Relaxed point defects in BiLaPr2O4I4 (P4mm)

Each is one defect in a periodic cell, named by the atoms that it adds and removes. Nearby atoms may have rearranged, and its site needn't be the most stable one. Unless it was free, the lattice is the bulk crystal's, which may come from another functional.

One interstitial Bi atom (Bi5I16La4O16Pr8, charge +2, atomic moments summing to 0.8 μB), loosely relaxed in r2SCAN+rVV10:
49
Lattice="-11.5667 0 0 0 -11.5667 0 -5.7834 -5.7834 9.1881" pbc="T T T"
O -7.176 -10.145 0.028
O -4.381 -10.146 0.028
O -10.136 -7.185 0.026
O -1.419 -7.185 0.026
O -10.136 -4.391 0.028
O -1.421 -4.391 0.028
O -7.176 -1.429 0.028
O -4.382 -1.43 0.028
O -10.124 -10.134 0.063
O -1.432 -10.135 0.063
O -10.125 -1.442 0.06
O -1.433 -1.443 0.063
Bi -5.779 -5.786 0.533
Bi -5.78 -11.568 1.112
Bi -11.564 -5.788 1.112
Bi -11.563 -11.57 1.194
La -8.684 -8.69 1.242
La -2.874 -8.691 1.238
La -8.684 -2.881 1.243
La -2.876 -2.882 1.243
I -8.651 -11.562 3.099
I -2.877 -11.559 3.099
I -11.573 -8.691 3.1
I -11.57 -2.916 3.099
I -5.79 -8.796 3.212
I -8.764 -5.769 3.214
I -2.77 -5.772 3.214
I -5.796 -2.795 3.216
Bi -5.771 -5.789 3.556
I -14.517 -14.516 6.144
I -8.615 -14.515 6.148
I -11.566 -11.569 6.1
I -5.781 -11.568 6.109
I -14.512 -8.617 6.144
I -8.62 -8.618 6.142
I -11.562 -5.783 6.11
I -5.781 -5.788 6.585
Pr -11.563 -14.537 7.89
Pr -14.527 -11.57 7.89
Pr -8.596 -11.57 7.889
Pr -11.563 -8.605 7.89
Pr -5.777 -14.436 8.061
Pr -5.779 -8.709 8.062
Pr -14.424 -5.788 8.061
Pr -8.698 -5.789 8.062
O -13.082 -13.092 9.041
O -10.043 -13.089 9.036
O -10.041 -10.051 9.042
O -13.083 -10.049 9.043

O in place of one I atom (Bi4I15La4O17Pr8, charge -1), loosely relaxed in r2SCAN+rVV10:
48
Lattice="-11.5667 0 0 0 -11.5667 0 -5.7834 -5.7834 9.1881" pbc="T T T"
O -10.176 -10.16 0.025
O -4.279 -10.021 0.049
O -1.402 -10.159 0.132
O -10.16 -7.242 0.13
O -7.183 -7.247 0.14
O -4.359 -7.184 0.134
O -1.427 -7.22 0.129
O -10.142 -4.375 0.135
O -1.423 -4.358 0.145
O -10.146 -1.455 0.093
O -7.248 -1.459 0.09
O -4.267 -1.548 0.063
O -1.395 -1.416 0.138
O -7.223 -4.365 0.152
O -4.371 -4.385 0.155
Bi -11.568 -11.564 1.209
Bi -11.551 -5.828 1.24
Bi -5.809 -5.821 1.239
Bi -6.287 -11.487 1.423
La -8.665 -8.898 1.436
La -2.923 -8.713 1.352
La -8.706 -2.881 1.35
La -2.924 -2.86 1.372
O -8.285 -11.146 2.056
I -2.839 -11.563 3.183
I -11.542 -8.755 3.204
I -5.781 -8.724 3.227
I -8.662 -5.804 3.172
I -2.871 -5.767 3.219
I -11.489 -2.846 3.227
I -5.902 -2.805 3.21
I -14.468 -14.438 6.231
I -8.659 -14.389 6.225
I -5.783 -11.555 6.222
I -11.541 -11.542 6.222
I -8.65 -8.739 6.24
I -11.549 -5.821 6.208
I -5.823 -5.813 6.224
I -14.465 -8.698 6.292
Pr -5.792 -14.462 8.091
Pr -11.507 -14.447 8.056
Pr -8.672 -11.558 8.146
Pr -11.535 -8.671 8.146
Pr -5.798 -8.693 8.119
Pr -14.488 -5.799 8.076
Pr -14.445 -11.623 8.168
Pr -8.75 -5.789 8.172
O -12.953 -15.896 9.089

O in place of one La atom (Bi4I16La3O17Pr8, charge +1, atomic moments summing to 1.4 μB), loosely relaxed in r2SCAN+rVV10:
48
Lattice="-11.5667 0 0 0 -11.5667 0 -5.7834 -5.7834 9.1881" pbc="T T T"
O -1.379 -10.16 0.031
O -10.104 -9.854 0.032
O -10.116 -7.5 0.032
O -1.387 -7.217 0.041
O -4.271 -10.154 0.116
O -4.298 -7.244 0.144
O -10.181 -4.457 0.126
O -4.391 -4.378 0.132
O -7.238 -4.34 0.122
O -7.23 -1.491 0.123
O -4.357 -1.458 0.091
O -10.161 -1.332 0.149
O -1.469 -4.355 0.175
O -1.457 -1.427 0.18
O -9.557 -8.676 0.697
Bi -5.785 -11.563 1.173
Bi -5.848 -5.847 1.198
Bi -11.691 -11.597 1.28
La -2.862 -8.691 1.313
Bi -11.679 -5.752 1.285
La -8.657 -2.917 1.343
La -2.977 -2.909 1.385
I -2.782 -11.496 3.236
I -8.5 -11.234 3.193
I -6.01 -8.838 3.204
I -11.54 -8.709 3.201
I -8.676 -5.831 3.151
I -2.83 -5.826 3.207
I -11.551 -2.871 3.172
I -5.844 -2.929 3.266
I -14.449 -14.465 6.203
I -8.763 -14.454 6.186
I -11.515 -11.498 6.161
I -11.543 -5.862 6.167
I -5.779 -5.82 6.231
I -5.762 -11.557 6.263
I -14.51 -8.679 6.305
I -8.631 -8.679 6.318
Pr -5.945 -14.466 7.839
Pr -11.582 -14.481 8.106
Pr -14.402 -11.62 8.095
Pr -8.719 -11.564 8.103
Pr -11.579 -8.699 8.081
Pr -14.383 -5.759 8.106
Pr -8.699 -5.818 8.064
Pr -5.786 -8.675 8.164
O -12.815 -16.096 9.126
O -12.832 -12.863 9.108

O in place of one La atom (Bi4I16La3O17Pr8, charge +3), loosely relaxed in r2SCAN+rVV10:
48
Lattice="-11.5667 0 0 0 -11.5667 0 -5.7834 -5.7834 9.1881" pbc="T T T"
O -9.857 -10.088 0.04
O -7.22 -1.38 0.02
O -4.338 -7.263 0.131
O -4.383 -4.392 0.145
O -10.13 -4.254 0.093
O -7.223 -4.305 0.118
O -1.474 -4.327 0.121
O -10.174 -1.329 0.056
O -4.5 -10.173 0.158
O -1.32 -10.135 0.182
O -1.457 -7.226 0.18
O -4.358 -1.485 0.195
O -1.431 -1.437 0.236
O -8.65 -9.47 0.614
Bi -5.828 -5.801 1.138
Bi -11.573 -5.729 1.133
Bi -5.739 -11.688 1.212
La -8.693 -2.845 1.229
Bi -11.62 -11.686 1.272
La -2.905 -8.655 1.298
La -2.913 -2.986 1.43
I -2.953 -11.506 3.193
I -10.305 -7.888 3.211
I -6.688 -9.213 3.299
I -2.881 -5.934 3.267
I -11.413 -2.721 3.252
I -8.529 -5.706 3.429
I -6.115 -3.129 3.353
I -8.514 -11.232 3.504
I -14.479 -14.44 6.147
I -11.487 -11.471 6.127
I -5.833 -11.558 6.221
I -14.479 -8.746 6.175
I -11.546 -5.75 6.278
I -5.829 -5.808 6.276
I -8.685 -14.476 6.381
I -8.661 -8.597 6.478
Pr -14.469 -5.886 7.823
Pr -11.636 -14.391 8.038
Pr -5.713 -14.374 8.096
Pr -14.47 -11.589 8.054
Pr -8.686 -11.586 8.101
Pr -11.572 -8.708 8.068
Pr -5.806 -8.678 8.076
Pr -8.674 -5.775 8.185
O -16.084 -12.779 9.126
O -12.853 -12.833 9.093
O -13.234 -15.908 9.187

O in place of one La atom (Bi4I16La3O17Pr8, charge -1, atomic moments summing to 1.5 μB), loosely relaxed in r2SCAN+rVV10:
48
Lattice="-11.5667 0 0 0 -11.5667 0 -5.7834 -5.7834 9.1881" pbc="T T T"
O -4.252 -10.131 0.194
O -1.381 -10.144 0.185
O -4.323 -7.212 0.183
O -1.491 -7.182 0.19
O -4.353 -4.353 0.18
O -10.131 -4.257 0.204
O -7.211 -4.321 0.182
O -1.429 -4.332 0.166
O -7.182 -1.495 0.184
O -10.146 -1.381 0.186
O -4.327 -1.432 0.156
O -1.43 -1.432 0.223
Bi -5.859 -5.858 1.248
Bi -5.758 -11.547 1.263
Bi -11.55 -5.762 1.268
Bi -11.652 -11.654 1.375
La -2.873 -8.654 1.422
La -8.65 -2.871 1.424
La -2.928 -2.925 1.405
I -8.634 -11.44 3.13
I -11.481 -8.674 3.142
I -5.831 -8.698 3.174
I -8.633 -5.779 3.2
I -2.784 -11.549 3.28
I -2.893 -5.772 3.294
I -5.793 -2.905 3.307
I -11.561 -2.797 3.277
I -14.359 -14.347 6.062
I -11.501 -11.487 6.214
I -5.829 -11.486 6.205
I -11.5 -5.822 6.199
I -8.691 -14.437 6.307
I -14.451 -8.676 6.308
I -8.634 -8.63 6.339
I -5.76 -5.751 6.277
Pr -5.823 -14.341 8.136
Pr -14.342 -5.827 8.136
Pr -11.575 -14.465 8.182
Pr -14.465 -11.574 8.185
Pr -8.695 -11.553 8.162
Pr -11.551 -8.695 8.157
Pr -5.758 -8.653 8.171
Pr -8.647 -5.759 8.167
O -15.069 -15.078 8.566
O -16.017 -16.011 9.125
O -12.73 -16.154 9.155
O -12.865 -12.864 9.16
O -16.151 -12.734 9.163

O in place of one La atom (Bi4I16La3O17Pr8, charge -3), loosely relaxed in r2SCAN+rVV10:
48
Lattice="-11.5667 0 0 0 -11.5667 0 -5.7834 -5.7834 9.1881" pbc="T T T"
O -10.291 -10.296 0.167
O -4.296 -10.11 0.222
O -1.452 -10.147 0.236
O -4.271 -7.188 0.233
O -1.422 -7.208 0.213
O -1.424 -4.353 0.212
O -10.119 -4.304 0.223
O -7.193 -4.271 0.228
O -4.349 -4.346 0.184
O -10.153 -1.454 0.236
O -7.214 -1.429 0.208
O -4.361 -1.417 0.202
O -1.443 -1.44 0.224
Bi -5.878 -11.469 1.277
Bi -11.461 -5.878 1.286
Bi -5.812 -5.814 1.306
Bi -11.531 -11.527 1.371
La -2.897 -2.892 1.429
La -2.851 -8.658 1.475
La -8.662 -2.845 1.476
I -5.787 -8.66 3.14
I -8.628 -11.549 3.195
I -11.585 -8.657 3.201
I -8.633 -5.755 3.155
I -2.906 -11.549 3.286
I -2.863 -5.721 3.337
I -11.557 -2.913 3.285
I -5.741 -2.884 3.337
I -14.069 -14.071 6.001
I -11.513 -11.508 6.213
I -5.772 -11.523 6.264
I -5.943 -5.93 6.285
I -11.523 -5.777 6.264
I -8.645 -14.451 6.362
I -8.696 -8.692 6.354
I -14.461 -8.631 6.366
O -15.299 -15.297 6.852
Pr -5.684 -14.525 8.211
Pr -11.519 -14.43 8.236
Pr -8.632 -11.567 8.219
Pr -14.425 -11.524 8.243
Pr -5.779 -8.67 8.24
Pr -11.568 -8.638 8.212
Pr -8.667 -5.775 8.238
Pr -14.526 -5.689 8.207
O -12.858 -16.014 9.162
O -16.006 -12.863 9.176
O -12.798 -12.804 9.18

O in place of one La atom (Bi4I16La3O17Pr8, charge +2, atomic moments summing to 0.7 μB), loosely relaxed in r2SCAN+rVV10:
48
Lattice="-11.5667 0 0 0 -11.5667 0 -5.7834 -5.7834 9.1881" pbc="T T T"
O -7.464 -10.125 0.013
O -10.193 -1.353 0.044
O -4.518 -10.183 0.131
O -9.862 -10.087 0.054
O -4.361 -7.249 0.105
O -4.377 -4.391 0.146
O -1.464 -4.365 0.124
O -10.156 -4.262 0.127
O -7.257 -4.288 0.148
O -7.237 -1.362 0.058
O -1.35 -10.148 0.204
O -1.494 -7.24 0.191
O -4.385 -1.464 0.234
O -1.452 -1.473 0.216
O -8.656 -9.5 0.646
Bi -11.596 -5.757 1.149
Bi -5.852 -5.841 1.17
Bi -11.638 -11.723 1.292
Bi -5.782 -11.639 1.286
La -2.994 -8.669 1.341
La -8.711 -2.818 1.286
La -2.939 -2.986 1.423
I -9.973 -8.018 3.129
I -2.896 -11.542 3.202
I -5.938 -8.753 3.162
I -11.535 -2.787 3.244
I -8.729 -11.411 3.292
I -2.851 -5.892 3.284
I -6.034 -3.036 3.312
I -8.53 -5.691 3.46
I -14.501 -14.44 6.184
I -11.514 -11.481 6.154
I -5.892 -11.538 6.17
I -14.479 -8.744 6.194
I -8.708 -14.502 6.35
I -11.552 -5.795 6.253
I -5.84 -5.766 6.284
I -8.666 -8.611 6.449
Pr -14.481 -5.908 7.843
Pr -11.66 -14.388 8.055
Pr -5.77 -14.384 8.105
Pr -14.494 -11.561 8.065
Pr -8.703 -11.588 8.092
Pr -11.581 -8.702 8.121
Pr -5.82 -8.697 8.067
Pr -8.695 -5.792 8.204
O -16.124 -12.777 9.091
O -12.893 -12.823 9.097

O in place of one La atom (Bi4I16La3O17Pr8, charge +4, atomic moments summing to 0.8 μB), loosely relaxed in r2SCAN+rVV10:
48
Lattice="-11.5667 0 0 0 -11.5667 0 -5.7834 -5.7834 9.1881" pbc="T T T"
O -9.86 -10.099 0.049
O -7.49 -10.111 0
O -7.223 -1.379 0.025
O -10.181 -1.346 0.044
O -4.341 -7.273 0.129
O -4.379 -4.393 0.109
O -1.464 -4.358 0.088
O -10.157 -4.279 0.118
O -7.23 -4.3 0.117
O -4.502 -10.179 0.161
O -1.326 -10.155 0.188
O -1.466 -7.233 0.178
O -4.362 -1.498 0.182
O -1.443 -1.468 0.201
O -8.672 -9.468 0.611
Bi -5.817 -5.8 1.121
Bi -11.603 -5.739 1.118
Bi -5.723 -11.697 1.216
La -8.698 -2.836 1.231
Bi -11.649 -11.726 1.26
La -2.914 -8.672 1.306
La -2.915 -2.999 1.406
I -2.97 -11.57 3.189
I -11.451 -2.783 3.24
I -6.64 -9.198 3.313
I -10.119 -7.643 3.292
I -2.857 -5.926 3.264
I -6.149 -3.123 3.425
I -8.571 -11.124 3.527
I -8.312 -5.468 3.489
I -11.488 -11.524 6.1
I -14.498 -14.447 6.174
I -5.841 -11.586 6.225
I -14.488 -8.769 6.177
I -5.824 -5.809 6.289
I -11.553 -5.744 6.288
I -8.691 -14.487 6.395
I -8.691 -8.605 6.42
Pr -14.472 -5.909 7.801
Pr -11.639 -14.394 8.033
Pr -11.588 -8.711 8.049
Pr -5.794 -8.693 8.043
Pr -5.732 -14.389 8.086
Pr -14.478 -11.604 8.067
Pr -8.703 -11.615 8.071
Pr -8.683 -5.782 8.168
O -12.856 -12.836 9.104
O -16.098 -12.806 9.165

O in place of one La atom (Bi4I16La3O17Pr8, charge -2, atomic moments summing to 0.7 μB), loosely relaxed in r2SCAN+rVV10:
48
Lattice="-11.5667 0 0 0 -11.5667 0 -5.7834 -5.7834 9.1881" pbc="T T T"
O -10.287 -10.29 0.168
O -4.298 -10.112 0.22
O -1.452 -10.15 0.234
O -4.273 -7.19 0.231
O -1.423 -7.207 0.213
O -1.417 -4.362 0.212
O -10.12 -4.303 0.222
O -7.191 -4.272 0.227
O -4.346 -4.345 0.183
O -10.151 -1.45 0.23
O -7.211 -1.427 0.203
O -4.362 -1.418 0.204
O -1.445 -1.444 0.221
Bi -5.864 -11.48 1.248
Bi -11.533 -11.531 1.347
Bi -11.48 -5.858 1.253
Bi -5.81 -5.811 1.278
La -2.895 -2.892 1.417
La -8.661 -2.842 1.446
La -2.849 -8.66 1.452
I -8.628 -11.517 3.248
I -5.82 -8.655 3.195
I -8.609 -5.766 3.221
I -2.903 -11.538 3.308
I -11.549 -8.688 3.257
I -11.547 -2.91 3.309
I -2.874 -5.727 3.363
I -5.747 -2.894 3.37
I -14.075 -14.067 6.003
I -11.52 -11.512 6.21
I -5.777 -11.52 6.267
I -5.94 -5.93 6.286
I -11.518 -5.773 6.256
I -8.65 -14.454 6.359
I -8.701 -8.698 6.357
I -14.46 -8.634 6.362
O -15.307 -15.3 6.84
Pr -5.679 -14.524 8.2
Pr -11.524 -14.431 8.222
Pr -8.636 -11.57 8.202
Pr -14.428 -11.527 8.228
Pr -5.778 -8.667 8.223
Pr -11.568 -8.639 8.196
Pr -8.666 -5.778 8.222
Pr -14.525 -5.68 8.192
O -12.854 -16.015 9.162
O -16.009 -12.858 9.178
O -12.804 -12.806 9.18

O in place of one La atom (Bi4I16La3O17Pr8, charge -4, atomic moments summing to 0.8 μB), loosely relaxed in r2SCAN+rVV10:
48
Lattice="-11.5667 0 0 0 -11.5667 0 -5.7834 -5.7834 9.1881" pbc="T T T"
O -1.446 -10.165 0.24
O -4.306 -10.103 0.195
O -4.285 -7.182 0.204
O -1.427 -7.192 0.211
O -10.112 -4.312 0.193
O -7.183 -4.284 0.202
O -4.333 -4.333 0.204
O -1.419 -4.347 0.217
O -10.169 -1.447 0.243
O -7.195 -1.435 0.212
O -4.348 -1.417 0.214
O -1.448 -1.447 0.243
O -10.287 -10.288 0.292
Bi -5.878 -11.47 1.267
Bi -11.462 -5.879 1.264
Bi -5.811 -5.812 1.292
Bi -11.546 -11.544 1.413
La -2.853 -8.651 1.434
La -8.655 -2.85 1.437
La -2.892 -2.892 1.452
I -5.786 -8.661 3.13
I -8.627 -5.754 3.148
I -8.621 -11.564 3.219
I -11.599 -8.648 3.231
I -2.927 -11.498 3.251
I -2.87 -5.735 3.325
I -11.519 -2.949 3.261
I -5.746 -2.893 3.338
I -13.966 -13.953 5.976
I -5.801 -11.494 6.268
I -11.396 -11.38 6.251
I -6.031 -6.018 6.268
I -11.497 -5.793 6.269
I -8.639 -14.448 6.373
I -8.687 -8.68 6.375
I -14.461 -8.617 6.379
O -15.488 -15.495 6.911
Pr -5.624 -14.572 8.198
Pr -11.553 -14.425 8.195
Pr -14.418 -11.553 8.198
Pr -8.628 -11.556 8.217
Pr -5.78 -8.664 8.245
Pr -11.554 -8.631 8.216
Pr -8.663 -5.78 8.246
Pr -14.569 -5.627 8.201
O -12.851 -16.013 9.164
O -16.001 -12.859 9.167
O -12.802 -12.805 9.179

O in place of one Pr atom (Bi4I16La4O17Pr7, charge -1), loosely relaxed in r2SCAN+rVV10:
48
Lattice="-11.5667 0 0 0 -11.5667 0 -5.7834 -5.7834 9.1881" pbc="T T T"
O -1.4 -10.162 0.047
O -10.132 -10.142 0.037
O -7.191 -10.13 0.017
O -4.347 -10.08 0.036
O -4.346 -1.494 0.036
O -10.133 -1.429 0.034
O -7.187 -1.443 0.014
O -1.4 -1.411 0.045
O -10.078 -7.232 0.06
O -7.192 -7.216 0.145
O -7.189 -4.358 0.14
O -10.077 -4.339 0.061
O -1.291 -7.328 0.232
O -4.4 -6.974 0.154
O -4.384 -4.601 0.153
O -1.293 -4.249 0.227
Bi -11.558 -11.568 1.149
Bi -5.761 -11.571 1.115
Bi -11.64 -5.785 1.171
La -8.708 -8.706 1.298
La -2.766 -8.638 1.289
La -8.706 -2.865 1.292
La -2.764 -2.932 1.288
Bi -6.046 -5.788 1.444
I -8.57 -11.564 3.13
I -2.891 -11.56 3.073
I -5.756 -8.674 3.099
I -5.747 -2.93 3.096
I -11.524 -8.769 3.216
I -8.7 -5.773 3.211
I -2.808 -5.78 3.184
I -11.528 -2.837 3.209
I -14.421 -14.47 6.227
I -11.687 -11.566 6.225
I -5.678 -11.57 6.21
I -14.42 -8.657 6.229
I -11.548 -5.783 6.191
I -5.774 -5.781 6.171
I -8.686 -14.431 6.321
I -8.684 -8.68 6.313
Pr -11.554 -14.407 8.022
Pr -5.794 -14.401 8.034
Pr -11.551 -8.738 8.021
Pr -5.795 -8.74 8.033
Pr -14.453 -5.787 8.025
Pr -8.663 -5.786 8.03
Pr -14.458 -11.572 8.063
O -9.45 -11.57 8.82

O in place of one Pr atom (Bi4I16La4O17Pr7, charge -3), loosely relaxed in r2SCAN+rVV10:
48
Lattice="-11.5667 0 0 0 -11.5667 0 -5.7834 -5.7834 9.1881" pbc="T T T"
O -4.322 -10.15 0.023
O -10.107 -10.092 0.039
O -10.05 -7.174 0.038
O -10.127 -1.392 0.029
O -4.34 -1.399 0.021
O -1.395 -1.396 0.012
O -7.16 -10.08 0.056
O -7.217 -7.113 0.066
O -10.084 -4.299 0.054
O -7.273 -4.275 0.105
O -7.188 -1.39 0.054
O -1.286 -4.263 0.194
O -1.177 -7.32 0.262
O -4.531 -4.28 0.264
O -4.681 -7.39 0.684
Bi -11.564 -11.537 1.119
Bi -5.718 -11.505 1.137
Bi -11.595 -5.748 1.173
La -2.87 -2.982 1.203
La -8.633 -8.598 1.269
La -2.774 -8.604 1.262
Bi -5.895 -5.574 1.336
La -8.703 -2.827 1.304
I -2.849 -11.555 3.069
I -8.65 -11.518 3.107
I -11.497 -8.735 3.217
I -8.708 -5.75 3.191
I -2.823 -5.736 3.195
I -11.558 -2.807 3.177
I -5.786 -2.792 3.21
I -5.835 -8.744 3.252
I -8.593 -14.565 6.124
I -14.415 -14.437 6.214
I -11.647 -11.506 6.209
I -5.694 -11.545 6.21
I -14.424 -8.615 6.215
I -5.716 -5.778 6.159
I -11.565 -5.741 6.176
I -8.675 -8.642 6.301
Pr -5.769 -14.369 8.025
Pr -11.462 -14.334 8.045
Pr -14.442 -11.521 8.035
Pr -5.794 -8.716 8.036
Pr -8.649 -5.767 7.996
Pr -11.527 -8.698 8.07
Pr -14.415 -5.734 8.066
O -9.573 -13.127 8.65
O -7.158 -15.931 9.174

O in place of one Pr atom (Bi4I16La4O17Pr7, charge -5), loosely relaxed in r2SCAN+rVV10:
48
Lattice="-11.5667 0 0 0 -11.5667 0 -5.7834 -5.7834 9.1881" pbc="T T T"
O -7.203 -7.161 0.018
O -10.17 -10.116 0.086
O -7.19 -10.095 0.05
O -10.155 -7.147 0.052
O -10.082 -4.28 0.141
O -7.279 -4.28 0.126
O -10.104 -1.417 0.139
O -7.248 -1.401 0.133
O -4.396 -1.335 0.109
O -1.392 -1.349 0.125
O -4.503 -4.221 0.241
O -4.494 -10.18 0.269
O -4.491 -7.193 0.301
O -1.285 -4.223 0.267
O -1.281 -10.223 0.364
O -1.294 -7.179 0.366
La -8.694 -8.606 1.188
Bi -5.746 -5.731 1.215
La -2.898 -2.911 1.242
Bi -11.512 -11.561 1.319
Bi -5.82 -11.539 1.268
La -2.893 -8.563 1.275
Bi -11.598 -5.724 1.251
La -8.678 -2.877 1.454
I -8.643 -11.379 3.149
I -8.657 -5.907 3.103
I -2.907 -11.53 3.212
I -11.712 -2.837 3.235
I -5.679 -2.813 3.193
I -11.507 -8.684 3.29
I -5.869 -8.671 3.257
I -2.9 -5.7 3.279
I -8.74 -14.429 5.258
I -14.487 -8.592 6.249
I -11.588 -5.731 6.235
I -5.797 -5.733 6.235
I -14.491 -14.431 6.297
I -11.656 -11.477 6.253
I -5.742 -11.471 6.282
I -8.674 -8.51 6.394
O -8.549 -14.767 8.13
Pr -11.292 -14.359 8.062
Pr -6.16 -14.367 8.064
Pr -14.475 -11.514 8.094
Pr -5.803 -8.657 8.149
Pr -11.561 -8.649 8.137
Pr -14.471 -5.732 8.131
Pr -8.649 -5.543 8.17

O in place of one Pr atom (Bi4I16La4O17Pr7, charge -2, atomic moments summing to 0.8 μB), loosely relaxed in r2SCAN+rVV10:
48
Lattice="-11.5667 0 0 0 -11.5667 0 -5.7834 -5.7834 9.1881" pbc="T T T"
O -4.343 -10.199 0.041
O -4.314 -1.484 0.035
O -10.129 -10.156 0.063
O -7.19 -10.169 0.074
O -1.396 -10.17 0.052
O -7.256 -7.263 0.111
O -10.091 -7.246 0.086
O -10.073 -4.37 0.075
O -7.171 -4.414 0.056
O -10.119 -1.456 0.068
O -7.18 -1.462 0.063
O -1.387 -1.418 0.058
O -1.303 -7.3 0.223
O -4.523 -7.339 0.264
O -4.407 -4.382 0.319
O -1.288 -4.241 0.274
Bi -5.735 -11.618 1.149
Bi -11.551 -11.564 1.164
La -2.873 -8.595 1.24
Bi -11.644 -5.806 1.197
La -8.699 -8.712 1.325
Bi -5.857 -5.986 1.293
La -8.64 -2.942 1.291
La -2.745 -2.895 1.347
I -8.604 -11.597 3.136
I -2.853 -11.553 3.126
I -5.73 -2.933 3.131
I -11.53 -8.77 3.211
I -5.801 -8.741 3.211
I -8.643 -5.8 3.187
I -2.828 -5.794 3.2
I -11.502 -2.864 3.237
I -14.431 -14.486 6.239
I -11.626 -11.632 6.192
I -5.709 -11.571 6.244
I -14.43 -8.685 6.236
I -8.586 -8.587 6.184
I -11.563 -5.818 6.186
I -5.737 -5.796 6.189
I -8.667 -14.483 6.32
Pr -11.532 -8.74 8.02
Pr -8.641 -5.799 8.032
Pr -11.522 -14.46 8.071
Pr -5.803 -14.405 8.067
Pr -14.461 -11.598 8.068
O -9.793 -10.4 8.127
Pr -5.783 -8.756 8.074
Pr -14.441 -5.809 8.079

O in place of one Pr atom (Bi4I16La4O17Pr7, charge -4, atomic moments summing to 0.8 μB), loosely relaxed in r2SCAN+rVV10:
48
Lattice="-11.5667 0 0 0 -11.5667 0 -5.7834 -5.7834 9.1881" pbc="T T T"
O -10.143 -10.111 0.138
O -7.208 -10.082 0.079
O -4.436 -10.127 0.124
O -10.11 -7.154 0.135
O -7.243 -7.168 0.069
O -10.099 -4.292 0.138
O -7.261 -4.293 0.113
O -10.128 -1.41 0.126
O -7.223 -1.397 0.117
O -1.395 -1.35 0.117
O -4.377 -1.336 0.083
O -4.49 -7.209 0.184
O -4.489 -4.208 0.237
O -1.265 -7.192 0.334
O -1.301 -4.22 0.289
O -1.311 -10.203 0.367
Bi -5.754 -11.513 1.21
La -2.884 -8.521 1.182
Bi -5.715 -5.737 1.18
Bi -11.54 -11.57 1.329
La -8.682 -8.603 1.308
Bi -11.614 -5.723 1.269
La -2.906 -2.908 1.251
La -8.666 -2.87 1.369
I -8.633 -11.473 3.18
I -2.932 -11.507 3.173
I -5.809 -8.669 3.226
I -8.643 -5.763 3.2
I -2.915 -5.727 3.228
I -11.661 -2.819 3.239
I -5.802 -2.825 3.243
I -11.539 -8.676 3.29
I -9.08 -14.281 5.684
I -11.731 -11.45 6.248
I -11.624 -5.761 6.233
I -5.791 -5.698 6.234
I -14.49 -14.435 6.29
I -5.776 -11.543 6.318
I -14.528 -8.582 6.272
I -8.666 -8.555 6.364
O -8.209 -14.863 7.843
Pr -11.506 -14.357 8.066
Pr -5.913 -14.406 8.149
Pr -14.487 -11.52 8.112
Pr -11.55 -8.657 8.11
Pr -5.822 -8.681 8.146
Pr -14.471 -5.736 8.149
Pr -8.601 -5.611 8.112

O in place of one Bi atom (Bi3I16La4O17Pr8, charge -1), loosely relaxed in r2SCAN+rVV10:
48
Lattice="-11.5667 0 0 0 -11.5667 0 -5.7834 -5.7834 9.1881" pbc="T T T"
O -10.124 -10.374 0.04
O -10.128 -1.193 0.042
O -7.251 -10.13 0.062
O -4.424 -10.145 0.136
O -10.127 -7.294 0.141
O -4.36 -7.205 0.128
O -1.426 -7.168 0.125
O -4.359 -4.362 0.132
O -1.426 -4.398 0.129
O -10.125 -4.27 0.143
O -7.25 -1.442 0.062
O -4.424 -1.425 0.135
O -7.213 -7.22 0.16
O -7.215 -4.349 0.162
O -10.855 -11.566 0.526
Bi -5.775 -11.569 1.251
Bi -11.599 -5.784 1.272
Bi -5.767 -5.784 1.256
La -8.659 -8.709 1.406
La -2.864 -8.715 1.372
La -8.658 -2.855 1.409
La -2.862 -2.851 1.377
I -11.571 -8.707 3.134
I -11.558 -2.895 3.145
I -8.63 -11.565 3.173
I -2.944 -11.553 3.163
I -5.804 -8.664 3.205
I -8.646 -5.771 3.176
I -2.867 -5.78 3.217
I -5.813 -2.934 3.204
I -8.71 -14.401 6.241
I -11.639 -11.566 6.235
I -8.715 -8.725 6.238
I -11.486 -5.789 6.191
I -5.804 -5.784 6.22
I -14.475 -14.444 6.288
I -5.76 -11.567 6.297
I -14.47 -8.671 6.296
Pr -14.281 -5.786 7.907
Pr -5.881 -14.493 8.135
Pr -11.556 -14.443 8.124
Pr -8.683 -11.565 8.115
Pr -11.555 -8.697 8.125
Pr -5.881 -8.643 8.136
Pr -14.484 -11.568 8.191
Pr -8.627 -5.785 8.178
O -7.402 -15.732 9.169
O -7.4 -7.402 9.171

O in place of one Bi atom (Bi3I16La4O17Pr8, charge -3), relaxed in r2SCAN+rVV10:
48
Lattice="-11.5667 0 0 0 -11.5667 0 -5.7834 -5.7834 9.1881" pbc="T T T"
O -1.589 -10.017 0.003
O -1.648 -1.655 0.035
O -10.013 -1.593 0.006
O -4.405 -10.164 0.217
O -7.178 -10.142 0.215
O -9.95 -9.953 0.191
O -10.138 -7.181 0.212
O -7.192 -7.198 0.189
O -4.346 -7.22 0.185
O -1.413 -7.21 0.199
O -10.162 -4.406 0.229
O -4.366 -4.37 0.162
O -1.444 -4.435 0.226
O -7.215 -4.348 0.189
O -7.207 -1.418 0.206
O -4.432 -1.447 0.226
Bi -5.828 -11.578 1.33
Bi -11.573 -5.833 1.33
Bi -5.774 -5.778 1.277
La -2.819 -8.754 1.397
La -2.873 -2.878 1.439
La -8.754 -2.818 1.404
La -8.699 -8.702 1.477
I -2.888 -11.584 3.201
I -11.586 -8.674 3.246
I -11.581 -2.927 3.22
I -8.651 -11.588 3.255
I -5.778 -8.716 3.254
I -8.677 -5.761 3.251
I -2.945 -5.801 3.3
I -5.817 -2.981 3.309
I -6.159 -6.162 5.987
I -8.719 -8.708 6.237
I -8.712 -14.463 6.291
I -14.307 -14.296 6.304
I -5.786 -11.583 6.313
I -11.535 -11.529 6.306
I -14.461 -8.712 6.29
I -11.596 -5.789 6.315
O -4.897 -4.899 6.766
Pr -5.717 -14.587 8.221
Pr -11.567 -14.481 8.207
Pr -14.474 -11.568 8.212
Pr -8.65 -11.602 8.193
Pr -11.598 -8.657 8.195
Pr -14.585 -5.722 8.222
Pr -5.812 -8.685 8.258
Pr -8.676 -5.82 8.26
